Relaxed structures from a DFT study of PF3 adsorbed on Ru(0001)

They can include metastable forms and reference structures, such as a clean host or a free molecule. Learned potentials proposed many of the starting structures, and made any amorphous part.

A slab (F3PRu64), relaxed in rev-vdW-DF2 with the first 32 atoms held:
68
Lattice="10.8425 0 0 -5.4212 9.3898 0 0 0 22.5" pbc="T T F"
Ru 0 1.565 6
Ru 2.711 1.565 6
Ru 5.421 1.565 6
Ru 8.132 1.565 6
Ru -1.355 3.912 6
Ru 1.355 3.912 6
Ru 4.066 3.912 6
Ru 6.777 3.912 6
Ru -2.711 6.26 6
Ru 0 6.26 6
Ru 2.711 6.26 6
Ru 5.421 6.26 6
Ru -4.066 8.607 6
Ru -1.355 8.607 6
Ru 1.355 8.607 6
Ru 4.066 8.607 6
Ru 1.355 0.783 8.138
Ru 4.066 0.783 8.138
Ru 6.777 0.783 8.138
Ru 9.487 0.783 8.138
Ru 0 3.13 8.138
Ru 2.711 3.13 8.138
Ru 5.421 3.13 8.138
Ru 8.132 3.13 8.138
Ru -1.355 5.477 8.138
Ru 1.355 5.477 8.138
Ru 4.066 5.477 8.138
Ru 6.777 5.477 8.138
Ru -2.711 7.825 8.138
Ru 0 7.825 8.138
Ru 2.711 7.825 8.138
Ru 5.421 7.825 8.138
Ru 0.008 1.563 10.276
Ru 2.719 1.562 10.268
Ru 5.426 1.562 10.268
Ru 8.138 1.561 10.277
Ru -1.347 3.902 10.255
Ru 1.357 3.911 10.265
Ru 4.074 3.906 10.268
Ru 6.788 3.912 10.264
Ru -2.711 6.259 10.255
Ru 0.012 6.26 10.255
Ru 2.717 6.254 10.277
Ru 5.428 6.254 10.277
Ru -4.057 8.605 10.278
Ru -1.348 8.597 10.264
Ru 1.361 8.604 10.276
Ru 4.073 8.603 10.272
Ru 1.361 0.786 12.33
Ru 4.068 0.777 12.331
Ru 6.774 0.781 12.329
Ru 9.491 0.781 12.334
Ru 0.012 3.11 12.33
Ru 2.711 3.13 12.33
Ru 5.427 3.131 12.331
Ru 8.127 3.108 12.33
Ru 1.378 5.478 12.329
Ru 4.071 5.471 12.33
Ru 6.76 5.476 12.33
Ru -2.719 7.839 12.329
Ru 0.016 7.841 12.331
Ru 2.713 7.822 12.334
Ru 5.425 7.822 12.333
Ru -1.353 5.476 12.443
P -1.353 5.474 14.642
F -1.972 4.251 15.436
F 0.014 5.549 15.438
F -2.103 6.62 15.439

A slab (F3PRu64), relaxed in rev-vdW-DF2 with the first 32 atoms held:
68
Lattice="10.8425 0 0 -5.4212 9.3898 0 0 0 22.5" pbc="T T F"
Ru 0 1.565 6
Ru 2.711 1.565 6
Ru 5.421 1.565 6
Ru 8.132 1.565 6
Ru -1.355 3.912 6
Ru 1.355 3.912 6
Ru 4.066 3.912 6
Ru 6.777 3.912 6
Ru -2.711 6.26 6
Ru 0 6.26 6
Ru 2.711 6.26 6
Ru 5.421 6.26 6
Ru -4.066 8.607 6
Ru -1.355 8.607 6
Ru 1.355 8.607 6
Ru 4.066 8.607 6
Ru 1.355 0.783 8.138
Ru 4.066 0.783 8.138
Ru 6.777 0.783 8.138
Ru 9.487 0.783 8.138
Ru 0 3.13 8.138
Ru 2.711 3.13 8.138
Ru 5.421 3.13 8.138
Ru 8.132 3.13 8.138
Ru -1.355 5.477 8.138
Ru 1.355 5.477 8.138
Ru 4.066 5.477 8.138
Ru 6.777 5.477 8.138
Ru -2.711 7.825 8.138
Ru 0 7.825 8.138
Ru 2.711 7.825 8.138
Ru 5.421 7.825 8.138
Ru 0.008 1.563 10.276
Ru 2.719 1.562 10.268
Ru 5.426 1.562 10.268
Ru 8.138 1.561 10.277
Ru -1.347 3.902 10.255
Ru 1.357 3.911 10.265
Ru 4.074 3.906 10.268
Ru 6.788 3.912 10.263
Ru -2.711 6.259 10.255
Ru 0.012 6.26 10.255
Ru 2.717 6.255 10.277
Ru 5.428 6.254 10.277
Ru -4.057 8.605 10.278
Ru -1.347 8.597 10.263
Ru 1.361 8.604 10.276
Ru 4.073 8.604 10.272
Ru 1.361 0.787 12.33
Ru 4.068 0.777 12.331
Ru 6.774 0.781 12.328
Ru 9.491 0.781 12.334
Ru 0.012 3.11 12.33
Ru 2.711 3.13 12.33
Ru 5.428 3.131 12.331
Ru 8.127 3.107 12.33
Ru 1.378 5.479 12.329
Ru 4.071 5.471 12.33
Ru 6.761 5.477 12.33
Ru -2.719 7.839 12.329
Ru 0.017 7.841 12.331
Ru 2.713 7.822 12.334
Ru 5.426 7.822 12.333
Ru -1.353 5.476 12.442
P -1.353 5.479 14.642
F -2.075 4.315 15.438
F 0.017 5.436 15.438
F -1.999 6.688 15.436

A slab (F3PRu64), relaxed in rev-vdW-DF2 with the first 32 atoms held:
68
Lattice="10.8425 0 0 -5.4212 9.3898 0 0 0 22.5" pbc="T T F"
Ru 0 1.565 6
Ru 2.711 1.565 6
Ru 5.421 1.565 6
Ru 8.132 1.565 6
Ru -1.355 3.912 6
Ru 1.355 3.912 6
Ru 4.066 3.912 6
Ru 6.777 3.912 6
Ru -2.711 6.26 6
Ru 0 6.26 6
Ru 2.711 6.26 6
Ru 5.421 6.26 6
Ru -4.066 8.607 6
Ru -1.355 8.607 6
Ru 1.355 8.607 6
Ru 4.066 8.607 6
Ru 1.355 0.783 8.138
Ru 4.066 0.783 8.138
Ru 6.777 0.783 8.138
Ru 9.487 0.783 8.138
Ru 0 3.13 8.138
Ru 2.711 3.13 8.138
Ru 5.421 3.13 8.138
Ru 8.132 3.13 8.138
Ru -1.355 5.477 8.138
Ru 1.355 5.477 8.138
Ru 4.066 5.477 8.138
Ru 6.777 5.477 8.138
Ru -2.711 7.825 8.138
Ru 0 7.825 8.138
Ru 2.711 7.825 8.138
Ru 5.421 7.825 8.138
Ru 0.002 1.565 10.265
Ru 2.717 1.559 10.268
Ru 5.434 1.563 10.264
Ru 8.138 1.555 10.255
Ru -1.343 3.91 10.255
Ru 1.361 3.907 10.277
Ru 4.073 3.906 10.278
Ru 6.777 3.913 10.255
Ru -2.705 6.25 10.263
Ru 0.006 6.256 10.277
Ru 2.718 6.256 10.272
Ru 5.43 6.257 10.277
Ru -4.057 8.604 10.268
Ru -1.35 8.605 10.268
Ru 1.362 8.604 10.276
Ru 4.074 8.605 10.277
Ru 1.356 0.782 12.33
Ru 4.072 0.784 12.331
Ru 6.771 0.76 12.331
Ru 9.498 0.762 12.329
Ru 0.023 3.13 12.33
Ru 2.71 3.123 12.33
Ru 5.405 3.131 12.329
Ru -1.338 5.493 12.33
Ru 1.358 5.475 12.335
Ru 4.07 5.475 12.333
Ru 6.769 5.492 12.33
Ru -2.709 7.819 12.331
Ru 0 7.828 12.328
Ru 2.714 7.824 12.335
Ru 5.43 7.824 12.33
Ru 8.135 3.129 12.443
P 8.135 3.134 14.642
F 8.879 1.985 15.44
F 6.768 3.067 15.438
F -2.082 4.355 15.434
